Relaxed surfaces of Zr5TiN6 (C2/m)

Miller indices refer to the conventional cell with roughly a = 5.6 Å, b = 9.7 Å, c = 5.6 Å, beta = 109.5°. A slab's termination, or an adsorbate's site, needn't be the most stable one. Unless it was free, the lattice is the bulk crystal's, which may come from another functional.

A (111) slab (18 N, 3 Ti and 15 Zr atoms), relaxed in RPBE:
36
Lattice="5.6004 0 0 -1.8625 8.3435 0 0 0 23.2513" pbc="T T F"
N -1.733 8.327 7.544
N 2.054 4.11 7.567
Zr 1.097 2.094 7.676
Zr 2.889 6.167 7.687
N 2.768 1.337 8.567
N -1.002 5.421 8.574
Zr -0.045 7.527 8.638
Ti 3.632 3.429 8.776
Zr 4.598 0.483 9.415
N -0.026 2.533 9.488
Zr 0.871 4.63 9.485
N 1.892 6.696 9.604
N 2.796 3.781 10.556
N -0.9 7.935 10.572
Zr 1.863 1.678 10.667
Zr 3.734 5.879 10.664
N 3.729 0.808 11.605
Zr 4.676 2.941 11.626
N 0.023 5.073 11.647
Ti 0.945 7.113 11.626
Zr 0.018 0.002 12.587
Zr 1.889 4.204 12.584
N 0.956 2.101 12.695
N 2.789 6.29 12.679
N -0.002 7.53 13.648
Zr 2.881 1.252 13.766
N 3.778 3.348 13.763
Zr -0.846 5.399 13.836
Ti 0.12 2.452 14.476
Zr 1.935 6.698 14.614
N 4.754 0.461 14.677
N 0.984 4.544 14.684
Zr 2.655 3.788 15.575
Zr -0.999 8.058 15.565
N 1.697 1.772 15.684
N 3.623 5.898 15.707

A (111) slab with CO added as an adsorbate (1 C, 18 N, 1 O, 3 Ti and 15 Zr atoms), relaxed in RPBE with the first 20 atoms held:
38
Lattice="5.6004 0 0 -1.8625 8.3435 0 0 0 23.2513" pbc="T T F"
N 2.054 4.11 6.317
N -1.733 8.327 6.294
Zr 1.097 2.094 6.426
Zr 2.889 6.167 6.437
N 2.768 1.337 7.317
N -1.002 5.421 7.324
Zr -0.045 7.527 7.388
Ti 3.632 3.429 7.526
Zr 4.598 0.483 8.165
N -0.026 2.533 8.238
Zr 0.871 4.63 8.235
N 1.892 6.696 8.354
N 2.796 3.781 9.306
N -0.9 7.935 9.322
Zr 1.863 1.678 9.417
Zr 3.734 5.879 9.414
N 3.729 0.808 10.355
Zr 4.676 2.941 10.376
N 0.023 5.073 10.397
Ti 0.945 7.113 10.376
Zr 1.887 4.238 11.329
N 0.927 2.1 11.445
N 2.771 6.294 11.422
Zr 3.728 8.314 11.362
N -0.013 7.529 12.415
Zr 2.83 1.257 12.514
N 3.746 3.358 12.539
Zr -0.896 5.434 12.568
Ti 0.075 2.405 13.214
N 4.737 0.519 13.395
N 0.962 4.545 13.392
Zr 1.834 6.806 13.58
N 1.636 1.831 14.338
Zr 2.615 3.84 14.325
N 3.632 5.792 14.36
Zr -0.956 8.031 14.464
C 0.954 7.254 15.518
O 0.132 7.636 16.372

A (111) slab with CO added as an adsorbate (1 C, 18 N, 1 O, 3 Ti and 15 Zr atoms), relaxed in RPBE with the first 20 atoms held:
38
Lattice="5.6004 0 0 -1.8625 8.3435 0 0 0 23.2513" pbc="T T F"
N 2.054 4.11 6.317
N -1.733 8.327 6.294
Zr 1.097 2.094 6.426
Zr 2.889 6.167 6.437
N 2.768 1.337 7.317
N -1.002 5.421 7.324
Zr -0.045 7.527 7.388
Ti 3.632 3.429 7.526
Zr 4.598 0.483 8.165
N -0.026 2.533 8.238
Zr 0.871 4.63 8.235
N 1.892 6.696 8.354
N 2.796 3.781 9.306
N -0.9 7.935 9.322
Zr 1.863 1.678 9.417
Zr 3.734 5.879 9.414
N 3.729 0.808 10.355
Zr 4.676 2.941 10.376
N 0.023 5.073 10.397
Ti 0.945 7.113 10.376
Zr 1.884 4.222 11.322
N 0.942 2.098 11.445
N 2.776 6.295 11.443
Zr -1.847 8.331 11.358
N 0.028 7.51 12.379
Zr 2.869 1.263 12.501
N 3.762 3.36 12.534
Zr -0.862 5.403 12.555
Ti 0.095 2.366 13.233
N 4.706 0.497 13.426
N 0.981 4.55 13.4
Zr 1.932 6.778 13.441
Zr 2.633 3.812 14.318
N 1.683 1.818 14.36
N 3.611 5.835 14.397
Zr -0.934 8.011 14.363
C 0.564 7.354 15.893
O 1.278 7.055 16.786

A (10-1) slab (30 N, 5 Ti and 25 Zr atoms), relaxed in r2SCAN:
60
Lattice="6.4152 0 0 0 9.6252 0 0 0 24.1542" pbc="T T F"
N 3.199 0 7.457
N 6.392 0 7.515
N 0.015 3.242 7.495
N 3.159 3.247 7.492
N 0.015 6.383 7.495
N 3.159 6.378 7.492
Zr 1.582 1.629 7.639
Zr 4.801 1.6 7.646
Zr 4.791 4.813 7.638
Zr 1.582 7.996 7.639
Zr 4.801 8.025 7.646
Ti 1.596 4.813 7.757
Zr 3.185 0 9.8
Ti 6.407 0 9.795
N 1.55 1.574 9.799
N 4.832 1.57 9.805
Zr 3.192 3.222 9.814
Zr 6.398 3.214 9.814
N 1.588 4.813 9.814
N 4.793 4.813 9.842
Zr 3.192 6.403 9.814
Zr 6.398 6.412 9.814
N 1.55 8.051 9.799
N 4.832 8.055 9.805
N 6.4 0 12.03
N 3.19 0 12.124
Zr 1.587 1.582 12.077
Zr 4.795 1.597 12.077
N 3.229 3.236 12.077
N 6.361 3.236 12.077
Zr 1.587 4.813 12.077
Ti 4.795 4.813 12.077
N 3.229 6.389 12.077
N 6.361 6.389 12.077
Zr 1.587 8.043 12.077
Zr 4.795 8.029 12.077
N 4.758 1.57 14.349
Zr 3.192 3.214 14.34
Zr 6.398 3.222 14.34
N 1.586 4.813 14.34
N 4.797 4.813 14.313
Zr 3.192 6.412 14.34
Zr 6.398 6.403 14.34
N 4.758 8.055 14.349
Ti 3.183 0 14.359
Zr 6.405 0 14.354
N 1.625 1.574 14.355
N 1.625 8.051 14.355
Ti 1.578 4.813 16.398
Zr 1.593 1.629 16.515
Zr 4.789 1.6 16.508
Zr 4.798 4.813 16.516
Zr 1.593 7.996 16.515
Zr 4.789 8.025 16.508
N 3.198 0 16.639
N 6.391 0 16.697
N 0.016 3.247 16.662
N 3.16 3.242 16.659
N 0.016 6.378 16.662
N 3.16 6.383 16.659

A (131) slab (30 N, 5 Ti and 25 Zr atoms), relaxed in r2SCAN:
60
Lattice="7.1697 0 0 -2.8561 8.6124 0 0 0 24.1611" pbc="T T F"
N 4.316 1.413 7.51
N 1.445 2.855 7.455
N -1.429 4.326 7.494
N 2.926 5.742 7.489
N -0.022 7.145 7.497
N 4.331 8.552 7.494
Zr 2.162 0.668 7.638
Zr 6.456 2.126 7.645
Zr 3.609 3.599 7.635
Zr 0.693 5.026 7.643
Zr 2.207 7.864 7.646
Ti -2.14 6.451 7.765
N 2.215 0.714 9.799
Ti 4.31 1.427 9.793
N 6.415 2.121 9.806
Zr 1.452 2.855 9.808
N 3.609 3.526 9.799
Zr 5.746 4.289 9.817
Zr 2.885 5.718 9.816
N -2.131 6.441 9.822
Zr 0.021 7.158 9.822
N 2.159 7.919 9.81
Zr -2.848 8.591 9.811
N 0.73 5.008 9.854
N 4.319 1.417 12.026
Zr 2.161 0.7 12.081
Zr -0.702 2.131 12.079
N 1.432 2.895 12.073
Zr 3.586 3.562 12.065
N -1.373 4.299 12.078
Ti 0.733 5.006 12.081
N 2.838 5.714 12.083
Zr -2.12 6.45 12.096
N 0.033 7.118 12.088
Zr 2.168 7.882 12.082
N 4.316 8.596 12.135
Zr 1.445 2.855 14.339
N 3.596 3.572 14.339
Zr -1.42 4.295 14.345
N 0.736 5.005 14.307
Zr 2.889 5.723 14.344
N 2.107 0.687 14.362
Zr 4.313 1.421 14.35
N -0.693 2.093 14.352
N -2.144 6.487 14.362
Zr 0.013 7.158 14.353
N 2.22 7.892 14.356
Ti -2.844 8.586 14.368
Ti 3.605 3.562 16.396
Zr 2.159 0.733 16.523
Zr 6.428 2.149 16.515
Zr 0.772 4.987 16.518
Zr 5.026 6.414 16.526
Zr 2.179 7.887 16.516
N 4.304 1.461 16.667
N 1.487 2.868 16.664
N 5.709 4.271 16.672
N 2.895 5.687 16.667
N 0.02 7.158 16.706
N -2.85 8.6 16.651
